Relaxed structures: F-43m AlAs(110) on R3c BiFeO3(11-20)

2 cells of AlAs(110) on 1 of BiFeO3(11-20), with [001] along [1-10-1]; the film is strained by −1.2% and −1.9% in the plane and +1.0% along its normal. The learned potential PET-MAD placed the film on the substrate, for up to three pairs of terminations. DFT then relaxed up to 6 Å on each side of the interface, with the rest of the substrate held and the rest of the film rigid, and the same atoms of each slab alone.

The strained slab of F-43m AlAs(110) alone (18 Al and 18 As atoms), relaxed in r2SCAN+rVV10:
36
Lattice="5.5861 0 0 0.056 7.88 0 0 0 30.24" pbc="T T F"
As 1.854 0.195 6.786
As 1.882 4.135 6.786
Al 0.691 2.172 7.482
Al 0.719 6.112 7.482
Al 3.024 0.201 8.951
Al 3.052 4.141 8.951
As 4.469 2.165 9.074
As 4.497 6.105 9.074
As 1.697 0.196 11.046
As 1.725 4.136 11.046
Al 0.278 2.172 11.096
Al 0.306 6.112 11.096
Al 3.043 0.201 13.096
As 4.475 2.164 13.095
Al 3.071 4.141 13.096
As 4.503 6.104 13.095
As 1.668 0.194 15.118
Al 0.264 2.171 15.119
As 1.696 4.134 15.118
Al 0.292 6.111 15.119
Al 3.043 0.201 17.142
As 4.475 2.164 17.142
Al 3.071 4.141 17.142
As 4.503 6.104 17.142
Al 0.284 2.17 19.137
Al 0.312 6.109 19.137
As 1.699 0.193 19.185
As 1.727 4.133 19.185
As 4.473 2.166 21.152
As 4.501 6.106 21.152
Al 3.03 0.202 21.282
Al 3.058 4.142 21.282
Al 0.707 2.167 22.736
Al 0.735 6.107 22.736
As 1.858 0.193 23.437
As 1.886 4.133 23.437

The interface (18 Al, 18 As, 14 Bi, 14 Fe and 42 O atoms), relaxed in r2SCAN+rVV10:
106
Lattice="5.5861 0 0 0.056 7.88 0 0 0 50.4" pbc="T T F"
O 1.236 6.651 6.783
O 1.953 2.045 7.138
Bi 2.511 0.028 7.782
O 0.556 4.12 7.785
Bi 2.807 3.88 8.037
Fe 0.474 5.918 8.275
Fe 0.45 2.299 8.399
O 0.591 0.458 8.709
O 2.131 5.901 9.282
O 4.46 2.699 9.379
O 1.821 2.822 9.705
O 4.902 6.094 9.72
O 3.373 0.312 10.543
Bi 0.006 0.077 10.925
Fe 3.163 2.195 10.905
Fe 3.128 6.19 10.866
Bi 5.613 4.102 11.005
O 3.432 4.306 11.323
O 4.884 2.174 12.028
O 1.757 6.551 12.19
O 4.549 6.59 12.39
O 2.11 2.106 12.536
O 0.609 4.245 13.277
Bi 2.832 0.027 13.661
Fe 0.333 2.194 13.661
Bi 2.86 3.967 13.661
Fe 0.361 6.134 13.661
O 0.581 0.304 14.044
O 2.138 6.046 14.785
O 4.521 2.65 14.932
O 1.728 2.65 15.169
O 4.931 6.046 15.315
O 3.374 0.304 16.056
Bi 0.039 0.027 16.44
Fe 3.126 2.194 16.44
Bi 0.067 3.967 16.44
Fe 3.154 6.134 16.44
O 3.402 4.245 16.823
O 4.903 2.106 17.564
O 1.756 6.59 17.711
O 4.549 6.59 17.948
O 2.11 2.106 18.094
O 0.609 4.245 18.835
Bi 2.832 0.027 19.219
Fe 0.333 2.194 19.219
Bi 2.86 3.967 19.219
Fe 0.361 6.134 19.219
O 0.581 0.304 19.602
O 2.138 6.046 20.343
O 4.523 2.613 20.465
O 1.749 2.61 20.713
O 4.916 6.056 20.867
O 3.403 0.318 21.584
Bi 5.581 0.148 21.945
Bi 5.593 4.009 21.896
Fe 3.114 2.252 22.042
Fe 3.174 6.12 21.99
O 3.423 4.248 22.27
O 4.947 2.056 23.076
O 1.824 6.601 23.334
O 4.569 6.752 23.548
O 2.18 1.976 23.689
O 0.096 4.239 24.24
Fe 0.443 6.012 24.533
Fe 0.56 2.379 24.598
Bi 2.83 0.013 24.844
O 0.628 0.631 25.356
Bi 3.249 3.957 25.464
O 1.547 6.353 26.065
O 1.357 3.244 26.237
Al 0.46 7.607 26.886
As 4.248 1.927 27.213
As 4.398 5.752 27.275
Al 0.287 3.756 27.513
As 1.438 0.03 29.14
Al 2.902 1.982 29.254
Al 2.952 5.96 29.258
As 1.588 3.977 29.482
Al 0.143 0.007 31.253
As 4.287 1.952 31.281
As 4.313 5.959 31.292
Al 0.081 3.951 31.358
As 1.482 0.019 33.318
Al 2.914 1.981 33.318
As 1.51 3.959 33.318
Al 2.942 5.921 33.318
Al 0.107 0.011 35.341
As 4.289 1.989 35.341
Al 0.135 3.951 35.341
As 4.317 5.929 35.341
As 1.482 0.019 37.364
Al 2.914 1.981 37.364
As 1.51 3.959 37.364
Al 2.942 5.921 37.364
Al 0.087 0.013 39.359
As 4.258 1.989 39.407
Al 0.115 3.953 39.359
As 4.286 5.929 39.407
As 1.484 0.017 41.374
As 1.512 3.957 41.374
Al 2.927 1.981 41.504
Al 2.955 5.921 41.504
Al 5.25 0.015 42.958
Al 5.278 3.955 42.958
As 4.099 1.99 43.659
As 4.127 5.929 43.659

The interface (18 Al, 18 As, 14 Bi, 14 Fe and 42 O atoms), relaxed in r2SCAN+rVV10:
106
Lattice="5.5861 0 0 0.056 7.88 0 0 0 50.4" pbc="T T F"
O 1.522 2.334 6.74
O 3.666 6.381 6.899
O 0.535 4.787 7.215
Bi 2.455 4.112 7.587
Fe 5.257 6.23 7.801
Bi 2.62 0.006 8.03
O 0.269 0.144 8.021
Fe 0.297 2.053 8.027
O 4.515 2.692 9.066
O 2.014 6.145 9.164
O 1.663 2.656 9.39
O 4.798 6.052 9.629
O 3.372 0.372 10.267
Fe 3.112 2.246 10.617
Bi 0.065 3.957 10.645
Fe 3.115 6.069 10.672
Bi 0.062 7.845 10.684
O 3.373 4.194 11.034
O 4.91 2.113 11.765
O 1.757 6.564 11.967
O 4.549 6.59 12.148
O 2.11 2.106 12.295
O 0.609 4.245 13.036
Bi 2.832 0.027 13.419
Fe 0.333 2.194 13.419
Bi 2.86 3.967 13.419
Fe 0.361 6.134 13.419
O 0.581 0.304 13.803
O 2.138 6.046 14.544
O 4.521 2.65 14.69
O 1.728 2.65 14.928
O 4.931 6.046 15.074
O 3.374 0.304 15.815
Bi 0.039 0.027 16.198
Fe 3.126 2.194 16.198
Bi 0.067 3.967 16.198
Fe 3.154 6.134 16.198
O 3.402 4.245 16.582
O 4.903 2.106 17.323
O 1.756 6.59 17.469
O 4.549 6.59 17.707
O 2.11 2.106 17.853
O 0.609 4.245 18.594
Bi 2.832 0.027 18.978
Fe 0.333 2.194 18.978
Bi 2.86 3.967 18.978
Fe 0.361 6.134 18.978
O 0.581 0.304 19.361
O 2.138 6.046 20.102
O 4.513 2.638 20.209
O 1.729 2.616 20.506
O 4.84 6.029 20.484
O 3.423 0.28 21.483
Bi 0.033 0.073 21.726
Bi 0.063 4.049 21.675
Fe 3.134 2.224 21.775
Fe 3.199 6.106 21.767
O 3.429 4.196 22.031
O 5.008 2.114 22.72
O 4.849 6.324 22.965
O 2.203 6.189 23.485
O 2.288 2.164 23.57
O 0.74 4.145 24.199
O 0.754 0.249 24.417
Fe 0.368 2.172 24.377
Fe 0.394 6.15 24.433
Bi 2.967 4.172 24.491
Bi 2.969 0.205 24.613
O 4.601 2.245 25.642
O 4.715 6.089 25.755
Al 4.029 2.25 27.299
As 2.556 4.187 27.312
As 2.651 0.236 27.367
Al 4.069 6.094 27.369
Al 1.206 0.236 29.318
As 5.427 2.218 29.299
Al 1.261 4.164 29.349
As 5.472 6.137 29.343
As 2.622 0.242 31.319
Al 4.067 2.196 31.326
As 2.67 4.174 31.339
Al 4.084 6.147 31.341
Al 1.257 0.23 33.353
As 5.44 2.208 33.352
Al 1.285 4.17 33.353
As 5.468 6.148 33.352
As 2.633 0.238 35.375
Al 4.064 2.2 35.376
As 2.661 4.178 35.375
Al 4.093 6.14 35.376
Al 1.257 0.23 37.399
As 5.44 2.208 37.399
Al 1.285 4.17 37.399
As 5.468 6.148 37.399
As 2.602 0.238 39.442
Al 4.045 2.202 39.394
As 2.63 4.178 39.442
Al 4.073 6.142 39.394
As 5.442 2.206 41.409
As 5.47 6.146 41.409
Al 1.271 0.23 41.539
Al 1.299 4.17 41.539
Al 3.622 2.205 42.993
Al 3.65 6.145 42.993
As 2.443 0.239 43.694
As 2.471 4.179 43.694
